Relaxed surfaces of GaSe (Pa-3)

Miller indices refer to the conventional cell with roughly a = 7.1 Å. A slab's termination, or an adsorbate's site, needn't be the most stable one. Unless it was free, the lattice is the bulk crystal's, which may come from another functional.

A (100) slab (16 Ga and 16 Se atoms), relaxed in r2SCAN+rVV10 with the first 12 atoms held:
32
Lattice="7.0874 0 0 0 7.0874 0 0 0 28.1147" pbc="T T F"
Se 2.284 2.284 12.066
Se 1.26 5.828 12.066
Ga 4.275 0.732 12.594
Ga 6.356 4.275 12.594
Ga 0.732 2.812 14.057
Ga 2.812 6.356 14.057
Se 5.828 1.26 14.585
Se 4.803 4.803 14.585
Se 2.284 1.26 15.61
Se 1.26 4.803 15.61
Ga 4.275 2.812 16.138
Ga 6.356 6.356 16.138
Se 5.676 6.908 7.205
Se 3.891 3.32 7.379
Se 0.235 3.47 7.576
Ga 5.565 4.826 8.311
Se 2.107 0.139 8.542
Ga 2.06 4.468 8.533
Ga 4.369 1.181 8.576
Ga 0.952 0.711 10.569
Se 5.736 1.638 10.702
Ga 2.705 4.327 10.776
Se 4.965 5.211 10.777
Ga 0.852 0.598 17.676
Ga 2.73 4.178 17.74
Se 6.194 2.492 17.832
Se 4.63 5.993 17.99
Se 2.298 2.117 19.156
Se 1.326 5.729 19.201
Ga 4.59 1.042 19.583
Ga 6.133 4.609 19.636
Ga 6.711 2.242 20.75

A (210) slab (64 Ga and 64 Se atoms), relaxed in r2SCAN+rVV10 with the first 48 atoms held:
128
Lattice="7.0874 0 0 0 31.6956 0 0 0 26.8288" pbc="T T F"
Ga 0.732 2.842 11.226
Ga 2.812 10.766 11.226
Ga 0.732 18.69 11.226
Ga 2.812 26.614 11.226
Ga 0.732 6.942 11.502
Ga 2.812 14.866 11.502
Ga 0.732 22.79 11.502
Ga 2.812 30.714 11.502
Ga 4.275 0.982 12.157
Ga 6.356 8.906 12.157
Ga 4.275 16.829 12.157
Ga 6.356 24.753 12.157
Ga 4.275 5.082 12.433
Ga 6.356 13.005 12.433
Ga 4.275 20.929 12.433
Ga 6.356 28.853 12.433
Se 5.828 3.064 12.851
Se 4.803 10.988 12.851
Se 5.828 18.912 12.851
Se 4.803 26.836 12.851
Se 2.284 2.148 13.309
Se 1.26 10.072 13.309
Se 2.284 17.996 13.309
Se 1.26 25.92 13.309
Se 4.803 7.361 13.52
Se 5.828 15.284 13.52
Se 4.803 23.208 13.52
Se 5.828 31.132 13.52
Se 1.26 6.444 13.978
Se 2.284 14.368 13.978
Se 1.26 22.292 13.978
Se 2.284 30.216 13.978
Ga 2.812 4.427 14.396
Ga 0.732 12.351 14.396
Ga 2.812 20.275 14.396
Ga 0.732 28.199 14.396
Ga 0.732 0.603 14.672
Ga 2.812 8.527 14.672
Ga 0.732 16.451 14.672
Ga 2.812 24.375 14.672
Ga 6.356 2.566 15.326
Ga 4.275 10.49 15.326
Ga 6.356 18.414 15.326
Ga 4.275 26.338 15.326
Ga 6.356 6.666 15.602
Ga 4.275 14.59 15.602
Ga 6.356 22.514 15.602
Ga 4.275 30.438 15.602
Se 3.868 4.632 6.943
Se 2.309 31.133 7.097
Se 0.595 6.836 7.282
Se 5.367 12.104 7.284
Se 3.05 27.224 7.405
Se 0.356 3.035 7.548
Se 1.939 10.654 7.485
Se 0.723 19.226 7.557
Ga 2.118 16.821 7.97
Ga 1.19 24.801 7.997
Ga 5.289 31.503 7.98
Ga 1.787 4.946 8.108
Ga 4.795 7.288 8.065
Ga 2.862 20.391 8.402
Ga 1.826 1.258 8.541
Ga 4.266 22.975 8.468
Ga 2.586 29.25 8.547
Ga 5.806 15.711 8.628
Ga 5.237 3.775 8.687
Ga 1.223 8.664 8.688
Ga 0.046 11.552 8.701
Ga 3.868 11.551 9.079
Ga 6.331 19.36 9.43
Ga 4.381 27.006 9.407
Se 4.077 1.832 9.573
Se 4.33 17.984 9.578
Se 6.148 9.462 9.714
Se 6.353 25.747 9.731
Se 4.687 29.581 9.954
Se 5.509 5.588 10.278
Se 5.71 21.618 10.336
Se 2.511 24.174 10.324
Se 4.602 13.759 10.358
Se 0.989 16.236 10.431
Se 0.574 0.597 10.469
Se 2.719 8.198 10.491
Se 1.955 4.798 10.607
Se 1.017 12.638 10.643
Se 1.287 28.843 10.706
Se 2.165 20.738 10.928
Se 5.709 12.542 15.901
Se 4.831 4.438 16.123
Se 4.561 20.642 16.186
Se 5.498 28.482 16.221
Se 6.263 25.083 16.338
Se 4.118 0.988 16.36
Se 4.532 17.045 16.397
Se 6.055 9.106 16.505
Se 2.166 11.663 16.493
Se 1.058 19.522 16.471
Se 1.966 27.692 16.551
Se 1.143 3.699 16.875
Se 2.809 7.534 17.098
Se 2.605 23.818 17.114
Se 0.786 15.297 17.251
Se 0.533 31.449 17.256
Ga 0.837 6.274 17.422
Ga 2.787 13.92 17.399
Ga 0.324 21.73 17.75
Ga 3.589 21.729 18.128
Ga 4.766 24.617 18.141
Ga 1.694 29.505 18.142
Ga 2.262 17.569 18.201
Ga 5.369 0.326 18.288
Ga 6.129 4.031 18.282
Ga 0.722 10.306 18.361
Ga 6.406 12.89 18.427
Ga 5.331 28.334 18.721
Ga 1.745 1.777 18.849
Ga 4.734 8.479 18.832
Ga 1.252 25.992 18.764
Ga 5.662 16.459 18.858
Se 4.267 14.054 19.272
Se 5.482 22.626 19.344
Se 3.9 30.245 19.281
Se 6.594 6.057 19.424
Se 1.823 21.177 19.545
Se 4.139 26.444 19.547
Se 5.853 2.147 19.732
Se 0.324 28.649 19.886
